Relaxed structures from a DFT study of interstitial C at the 1/2⟨110⟩ edge dislocation in Rh (Fm-3m)

They can include metastable forms and reference structures, such as a clean host or a free molecule. Learned potentials proposed many of the starting structures, and made any amorphous part.

The defect in the perfect supercell (CRh288), relaxed in PBEsol with the first 44 atoms held:
289
Lattice="21.3903 0 0 10.6951 19.6482 0 0 0 9.2623" pbc="T T T"
Rh 5.348 0 0
Rh 13.369 6.549 0
Rh 16.043 6.549 0
Rh 18.717 6.549 0
Rh 16.043 13.099 0
Rh 4.011 2.183 0.772
Rh 6.685 2.183 0.772
Rh 14.706 8.733 0.772
Rh 17.38 8.733 0.772
Rh 10.695 4.366 1.544
Rh 21.39 4.366 1.544
Rh 16.043 10.916 1.544
Rh 16.043 17.465 1.544
Rh 4.011 0 2.316
Rh 6.685 0 2.316
Rh 14.706 6.549 2.316
Rh 17.38 6.549 2.316
Rh 2.674 2.183 3.087
Rh 5.348 2.183 3.087
Rh 8.021 2.183 3.087
Rh 16.043 8.733 3.087
Rh 16.043 15.282 3.087
Rh 5.348 0 4.631
Rh 13.369 6.549 4.631
Rh 16.043 6.549 4.631
Rh 18.717 6.549 4.631
Rh 16.043 13.099 4.631
Rh 4.011 2.183 5.403
Rh 6.685 2.183 5.403
Rh 14.706 8.733 5.403
Rh 17.38 8.733 5.403
Rh 10.695 4.366 6.175
Rh 21.39 4.366 6.175
Rh 16.043 10.916 6.175
Rh 16.043 17.465 6.175
Rh 4.011 0 6.947
Rh 6.685 0 6.947
Rh 14.706 6.549 6.947
Rh 17.38 6.549 6.947
Rh 2.674 2.183 7.719
Rh 5.348 2.183 7.719
Rh 8.021 2.183 7.719
Rh 16.043 8.733 7.719
Rh 16.043 15.282 7.719
Rh 0.002 0.002 0
Rh 2.675 0.001 0.001
Rh 8.02 0.001 0.001
Rh 10.693 0.002 0
Rh 13.365 0.008 -0.001
Rh 5.348 6.542 0.003
Rh 8.024 6.544 0.002
Rh 10.697 6.546 0.001
Rh 21.389 6.546 0
Rh 24.062 6.544 0.002
Rh 10.712 13.096 0.001
Rh 13.375 13.098 0
Rh 18.712 13.098 0
Rh 21.374 13.096 0.001
Rh 25.33 15.34 0.736
Rh 28.145 15.339 0.735
Rh 1.337 2.183 0.772
Rh 9.358 2.183 0.772
Rh 12.03 2.186 0.772
Rh 14.705 2.189 0.771
Rh 17.38 2.189 0.771
Rh 20.055 2.185 0.772
Rh 6.689 8.718 0.773
Rh 9.364 8.725 0.774
Rh 12.034 8.73 0.773
Rh 20.052 8.73 0.772
Rh 22.723 8.726 0.774
Rh 25.397 8.718 0.773
Rh 9.379 15.28 0.776
Rh 12.041 15.284 0.772
Rh 14.709 15.283 0.773
Rh 17.377 15.282 0.772
Rh 20.044 15.284 0.773
Rh 22.705 15.281 0.776
Rh 2.673 4.364 1.545
Rh 5.348 4.363 1.546
Rh 8.022 4.364 1.546
Rh 13.368 4.368 1.543
Rh 16.043 4.37 1.542
Rh 18.717 4.368 1.543
Rh 8.032 10.899 1.54
Rh 10.704 10.91 1.546
Rh 13.372 10.915 1.544
Rh 18.714 10.914 1.544
Rh 21.383 10.911 1.545
Rh 24.055 10.899 1.539
Rh 26.738 10.863 1.547
C 26.737 14.19 1.546
Rh 10.703 17.469 1.545
Rh 13.372 17.466 1.545
Rh 18.713 17.466 1.545
Rh 21.382 17.47 1.545
Rh 26.738 17.517 1.544
Rh 24.054 17.481 1.551
Rh 29.421 17.481 1.552
Rh 1.339 0.002 2.317
Rh 9.356 0.002 2.317
Rh 12.027 0.007 2.316
Rh 14.702 0.014 2.318
Rh 17.384 0.014 2.318
Rh 20.058 0.006 2.316
Rh 4.01 6.543 2.319
Rh 6.686 6.543 2.319
Rh 9.36 6.546 2.317
Rh 12.033 6.549 2.316
Rh 20.053 6.549 2.316
Rh 22.726 6.546 2.317
Rh 9.38 13.099 2.315
Rh 12.042 13.097 2.317
Rh 14.709 13.098 2.316
Rh 17.377 13.098 2.316
Rh 20.044 13.097 2.317
Rh 22.706 13.101 2.315
Rh 25.33 13.041 2.357
Rh 28.145 13.04 2.356
Rh 10.693 2.186 3.088
Rh 13.367 2.188 3.087
Rh 16.043 2.19 3.086
Rh 18.719 2.188 3.088
Rh 21.393 2.186 3.088
Rh 5.348 8.718 3.094
Rh 8.026 8.724 3.091
Rh 10.698 8.73 3.09
Rh 13.37 8.732 3.088
Rh 18.716 8.732 3.088
Rh 21.388 8.73 3.089
Rh 24.061 8.724 3.091
Rh 10.711 15.284 3.089
Rh 13.374 15.282 3.089
Rh 18.711 15.282 3.089
Rh 21.374 15.284 3.09
Rh 24.02 15.3 3.11
Rh 29.455 15.297 3.109
Rh 26.737 15.341 3.165
Rh 4.011 4.364 3.862
Rh 6.684 4.364 3.862
Rh 9.358 4.366 3.861
Rh 12.031 4.368 3.86
Rh 14.706 4.369 3.858
Rh 17.38 4.369 3.858
Rh 20.054 4.368 3.86
Rh 22.728 4.366 3.861
Rh 6.683 10.898 3.871
Rh 9.364 10.912 3.861
Rh 12.036 10.914 3.861
Rh 14.707 10.915 3.859
Rh 17.379 10.915 3.86
Rh 20.051 10.914 3.861
Rh 22.723 10.912 3.861
Rh 25.403 10.899 3.87
Rh 12.037 17.467 3.862
Rh 14.707 17.466 3.86
Rh 17.378 17.466 3.86
Rh 20.048 17.467 3.861
Rh 22.717 17.475 3.863
Rh 25.39 17.482 3.86
Rh 28.087 17.483 3.86
Rh 30.759 17.474 3.864
Rh 0.004 0.004 4.633
Rh 2.675 0.001 4.632
Rh 8.02 0.001 4.632
Rh 10.692 0.004 4.633
Rh 13.366 0.008 4.633
Rh 16.043 0.011 4.633
Rh 18.72 0.008 4.634
Rh 5.348 6.544 4.636
Rh 8.023 6.546 4.634
Rh 10.696 6.548 4.632
Rh 21.39 6.548 4.633
Rh 24.064 6.546 4.634
Rh 8.033 13.098 4.645
Rh 10.706 13.097 4.634
Rh 13.373 13.098 4.632
Rh 18.713 13.098 4.632
Rh 21.38 13.097 4.634
Rh 24.053 13.098 4.644
Rh 26.739 13.08 4.673
Rh 1.339 2.184 5.404
Rh 9.357 2.184 5.404
Rh 12.03 2.187 5.404
Rh 14.705 2.189 5.401
Rh 17.381 2.189 5.402
Rh 20.056 2.187 5.404
Rh 6.687 8.725 5.408
Rh 9.361 8.728 5.405
Rh 12.034 8.731 5.404
Rh 20.052 8.731 5.404
Rh 22.724 8.729 5.405
Rh 25.399 8.725 5.408
Rh 9.372 15.285 5.409
Rh 12.038 15.283 5.404
Rh 14.707 15.282 5.404
Rh 17.378 15.282 5.404
Rh 20.047 15.283 5.404
Rh 22.713 15.286 5.409
Rh 25.385 15.282 5.408
Rh 28.09 15.281 5.408
Rh 2.674 4.364 6.177
Rh 5.348 4.363 6.178
Rh 8.021 4.365 6.177
Rh 13.369 4.367 6.174
Rh 16.043 4.369 6.173
Rh 18.717 4.367 6.174
Rh 8.029 10.906 6.177
Rh 10.701 10.912 6.175
Rh 13.372 10.914 6.175
Rh 18.714 10.915 6.175
Rh 21.385 10.912 6.175
Rh 24.057 10.907 6.177
Rh 26.738 10.904 6.185
Rh 10.701 17.468 6.178
Rh 13.372 17.466 6.176
Rh 18.714 17.466 6.176
Rh 21.385 17.468 6.177
Rh 24.057 17.474 6.176
Rh 26.738 17.476 6.169
Rh 29.419 17.473 6.176
Rh 1.339 0.001 6.947
Rh 9.357 0.002 6.947
Rh 12.029 0.004 6.947
Rh 14.704 0.007 6.945
Rh 17.382 0.007 6.945
Rh 20.057 0.003 6.947
Rh 9.36 6.545 6.948
Rh 12.034 6.548 6.947
Rh 20.052 6.548 6.947
Rh 22.725 6.545 6.948
Rh 9.373 13.094 6.945
Rh 12.038 13.097 6.948
Rh 14.708 13.099 6.947
Rh 17.378 13.099 6.947
Rh 20.047 13.097 6.948
Rh 22.714 13.095 6.944
Rh 25.386 13.099 6.947
Rh 28.09 13.098 6.946
Rh 4.01 6.543 6.95
Rh 6.685 6.543 6.951
Rh 10.694 2.184 7.719
Rh 13.368 2.186 7.718
Rh 16.043 2.188 7.716
Rh 18.717 2.186 7.718
Rh 21.391 2.183 7.719
Rh 5.348 8.721 7.72
Rh 8.025 8.724 7.72
Rh 10.699 8.728 7.719
Rh 13.371 8.732 7.719
Rh 18.716 8.731 7.719
Rh 21.387 8.728 7.719
Rh 24.061 8.724 7.719
Rh 10.705 15.284 7.719
Rh 13.373 15.282 7.72
Rh 18.713 15.282 7.72
Rh 21.38 15.284 7.719
Rh 24.052 15.282 7.709
Rh 26.737 15.3 7.681
Rh 29.423 15.281 7.71
Rh 4.01 4.363 8.493
Rh 6.685 4.363 8.493
Rh 9.359 4.364 8.491
Rh 12.032 4.366 8.49
Rh 14.706 4.368 8.489
Rh 17.38 4.368 8.489
Rh 20.053 4.366 8.49
Rh 22.726 4.364 8.491
Rh 6.696 10.898 8.493
Rh 9.369 10.905 8.49
Rh 12.037 10.913 8.491
Rh 14.707 10.915 8.491
Rh 17.379 10.915 8.49
Rh 20.049 10.913 8.49
Rh 22.717 10.906 8.489
Rh 25.389 10.898 8.494
Rh 12.035 17.467 8.491
Rh 14.707 17.465 8.491
Rh 17.378 17.466 8.491
Rh 20.05 17.467 8.491
Rh 22.722 17.468 8.491
Rh 25.402 17.482 8.483
Rh 28.073 17.481 8.483
Rh 30.753 17.468 8.492
Rh 26.739 13.039 9.19
Rh 8.066 13.081 9.244
Rh 24.021 13.083 9.244
Rh 16.043 0.014 9.259
Rh 18.72 0.008 9.261
